Relaxed structures from a DFT study of these cases:
- pseudomorphic Pt on Nb(100)
- Pt (Fm-3m)

They can include metastable forms and reference structures, such as a clean host or a free molecule. Learned potentials proposed many of the starting structures, and made any amorphous part.

Whole layers (Nb10Pt), relaxed in r2SCAN+rVV10 with the first 2 atoms held:
11
Lattice="3.2937 0 0 0 3.2937 0 0 0 36.8" pbc="T T F"
Nb 0 0 2
Nb 1.647 1.647 3.647
Nb 3.292 3.292 5.242
Nb 1.643 1.643 6.95
Nb 3.288 3.288 8.579
Nb 1.639 1.639 10.217
Nb 3.282 3.282 11.877
Nb 1.634 1.634 13.544
Nb 3.28 3.28 15.139
Nb 1.633 1.633 16.824
Pt 3.28 3.28 18.14

Whole layers (Nb10Pt), relaxed in PBEsol with the first 2 atoms held:
11
Lattice="3.2714 0 0 0 3.2714 0 0 0 36.5509" pbc="T T F"
Nb 0 0 1.986
Nb 1.636 1.636 3.622
Nb 0 0 5.208
Nb 1.634 1.634 6.902
Nb 3.268 3.268 8.52
Nb 1.631 1.631 10.15
Nb 3.266 3.266 11.796
Nb 1.63 1.63 13.454
Nb 3.265 3.265 15.041
Nb 1.629 1.629 16.713
Pt 3.265 3.265 18.032

Whole layers (Nb10Pt), relaxed in rev-vdW-DF2 with the first 2 atoms held:
11
Lattice="3.2925 0 0 0 3.2925 0 0 0 36.7867" pbc="T T F"
Nb 0 0 1.999
Nb 1.646 1.646 3.646
Nb 0 0 5.245
Nb 1.645 1.645 6.947
Nb 3.289 3.289 8.576
Nb 1.641 1.641 10.217
Nb 3.286 3.286 11.871
Nb 1.639 1.639 13.541
Nb 3.285 3.285 15.139
Nb 1.638 1.638 16.818
Pt 3.284 3.284 18.158

Whole layers (Nb10Pt), relaxed in RPBE with the first 2 atoms held:
11
Lattice="3.3291 0 0 0 3.3291 0 0 0 37.1956" pbc="T T F"
Nb 0 0 2.022
Nb 1.665 1.665 3.686
Nb 0 0 5.3
Nb 1.663 1.663 7.022
Nb 3.325 3.325 8.669
Nb 1.659 1.659 10.325
Nb 3.322 3.322 11.999
Nb 1.658 1.658 13.687
Nb 3.322 3.322 15.299
Nb 1.657 1.657 16.991
Pt 3.321 3.321 18.344

Whole layers (Nb10Pt2), relaxed in r2SCAN+rVV10 with the first 2 atoms held:
12
Lattice="3.2937 0 0 0 3.2937 0 0 0 36.8" pbc="T T F"
Nb 0 0 2
Nb 1.647 1.647 3.647
Nb 0.001 0.001 5.242
Nb 1.651 1.651 6.953
Nb 0.007 0.007 8.58
Nb 1.657 1.657 10.213
Nb 0.012 0.012 11.893
Nb 1.661 1.661 13.54
Nb 0.015 0.015 15.115
Nb 1.661 1.661 16.878
Pt 0.015 0.015 18.11
Pt 1.661 1.661 19.565

Whole layers (Nb10Pt2), relaxed in PBEsol with the first 2 atoms held:
12
Lattice="3.2714 0 0 0 3.2714 0 0 0 36.5509" pbc="T T F"
Nb 0 0 1.986
Nb 1.636 1.636 3.622
Nb 3.27 3.27 5.206
Nb 1.635 1.635 6.904
Nb 0 0 8.519
Nb 1.636 1.636 10.144
Nb 0.001 0.001 11.809
Nb 1.637 1.637 13.447
Nb 0.001 0.001 15.02
Nb 1.637 1.637 16.764
Pt 0.001 0.001 18.009
Pt 1.637 1.637 19.452

Whole layers (Nb10Pt2), relaxed in rev-vdW-DF2 with the first 2 atoms held:
12
Lattice="3.2925 0 0 0 3.2925 0 0 0 36.7867" pbc="T T F"
Nb 0 0 1.999
Nb 1.646 1.646 3.646
Nb 3.291 3.291 5.243
Nb 1.643 1.643 6.951
Nb 3.289 3.289 8.578
Nb 1.643 1.643 10.214
Nb 3.289 3.289 11.889
Nb 1.642 1.642 13.54
Nb 3.288 3.288 15.122
Nb 1.64 1.64 16.878
Pt 3.286 3.286 18.125
Pt 1.64 1.64 19.601

Whole layers (Nb10Pt2), relaxed in RPBE with the first 2 atoms held:
12
Lattice="3.3291 0 0 0 3.3291 0 0 0 37.1956" pbc="T T F"
Nb 0 0 2.022
Nb 1.665 1.665 3.686
Nb 3.328 3.328 5.298
Nb 1.664 1.664 7.023
Nb 0.001 0.001 8.666
Nb 1.667 1.667 10.318
Nb 0.003 0.003 12.011
Nb 1.668 1.668 13.678
Nb 0.004 0.004 15.269
Nb 1.668 1.668 17.047
Pt 0.003 0.003 18.293
Pt 1.667 1.667 19.782

Whole layers (Nb10Pt3), relaxed in r2SCAN+rVV10 with the first 2 atoms held:
13
Lattice="3.2937 0 0 0 3.2937 0 0 0 36.8" pbc="T T F"
Nb 0 0 2
Nb 1.647 1.647 3.647
Nb 3.293 3.293 5.243
Nb 1.646 1.646 6.95
Nb 3.291 3.291 8.579
Nb 1.642 1.642 10.217
Nb 3.285 3.285 11.879
Nb 1.634 1.634 13.532
Nb 3.279 3.279 15.137
Nb 1.632 1.632 16.834
Pt 3.279 3.279 18.135
Pt 1.632 1.632 19.713
Pt 3.279 3.279 20.918

Whole layers (Nb10Pt3), relaxed in PBEsol with the first 2 atoms held:
13
Lattice="3.2714 0 0 0 3.2714 0 0 0 36.5509" pbc="T T F"
Nb 0 0 1.986
Nb 1.636 1.636 3.622
Nb 0.002 0.002 5.207
Nb 1.643 1.643 6.901
Nb 0.014 0.014 8.517
Nb 1.655 1.655 10.148
Nb 0.025 0.025 11.796
Nb 1.665 1.665 13.438
Nb 0.031 0.031 15.041
Nb 1.668 1.668 16.719
Pt 0.033 0.033 18.032
Pt 1.669 1.669 19.57
Pt 0.033 0.033 20.821

Whole layers (Nb10Pt3), relaxed in rev-vdW-DF2 with the first 2 atoms held:
13
Lattice="3.2925 0 0 0 3.2925 0 0 0 36.7867" pbc="T T F"
Nb 0 0 1.999
Nb 1.646 1.646 3.646
Nb 3.292 3.292 5.244
Nb 1.644 1.644 6.947
Nb 3.288 3.288 8.574
Nb 1.64 1.64 10.216
Nb 3.284 3.284 11.873
Nb 1.637 1.637 13.528
Nb 3.283 3.283 15.139
Nb 1.636 1.636 16.829
Pt 3.282 3.282 18.144
Pt 1.636 1.636 19.713
Pt 3.282 3.282 20.987

Whole layers (Nb10Pt3), relaxed in RPBE with the first 2 atoms held:
13
Lattice="3.3291 0 0 0 3.3291 0 0 0 37.1956" pbc="T T F"
Nb 0 0 2.022
Nb 1.665 1.665 3.686
Nb 0.001 0.001 5.299
Nb 1.667 1.667 7.021
Nb 0.005 0.005 8.666
Nb 1.671 1.671 10.324
Nb 0.008 0.008 12.001
Nb 1.673 1.673 13.672
Nb 0.009 0.009 15.295
Nb 1.673 1.673 17.007
Pt 0.009 0.009 18.324
Pt 1.673 1.673 19.923
Pt 0.009 0.009 21.187

Whole layers (Nb10Pt, net moment 1.1 μB), relaxed in r2SCAN+rVV10 with the first 2 atoms held:
11
Lattice="3.2937 0 0 0 3.2937 0 0 0 36.8" pbc="T T F"
Nb 0 0 2
Nb 1.647 1.647 3.647
Nb 0 0 5.241
Nb 1.647 1.647 6.955
Nb 0.001 0.001 8.577
Nb 1.648 1.648 10.207
Nb 0.002 0.002 11.902
Nb 1.649 1.649 13.494
Nb 0.002 0.002 15.068
Pt 1.648 1.648 16.695
Nb 0.001 0.001 18.033

Whole layers (Nb10Pt), relaxed in PBEsol with the first 2 atoms held:
11
Lattice="3.2714 0 0 0 3.2714 0 0 0 36.5509" pbc="T T F"
Nb 0 0 1.986
Nb 1.636 1.636 3.622
Nb 0 0 5.205
Nb 1.635 1.635 6.909
Nb 0 0 8.516
Nb 1.636 1.636 10.143
Nb 0 0 11.826
Nb 1.636 1.636 13.396
Nb 0 0 14.978
Pt 1.636 1.636 16.605
Nb 0 0 17.881

Whole layers (Nb10Pt), relaxed in rev-vdW-DF2 with the first 2 atoms held:
11
Lattice="3.2925 0 0 0 3.2925 0 0 0 36.7867" pbc="T T F"
Nb 0 0 1.999
Nb 1.646 1.646 3.646
Nb 0 0 5.242
Nb 1.647 1.647 6.954
Nb 0.001 0.001 8.573
Nb 1.647 1.647 10.211
Nb 3.292 3.292 11.904
Nb 1.645 1.645 13.486
Nb 3.291 3.291 15.074
Pt 1.645 1.645 16.719
Nb 3.291 3.291 18.006

Whole layers (Nb10Pt), relaxed in RPBE with the first 2 atoms held:
11
Lattice="3.3291 0 0 0 3.3291 0 0 0 37.1956" pbc="T T F"
Nb 0 0 2.022
Nb 1.665 1.665 3.686
Nb 0 0 5.297
Nb 1.665 1.665 7.028
Nb 0 0 8.664
Nb 1.665 1.665 10.316
Nb 0.001 0.001 12.029
Nb 1.665 1.665 13.624
Nb 0.001 0.001 15.224
Pt 1.665 1.665 16.9
Nb 0 0 18.15
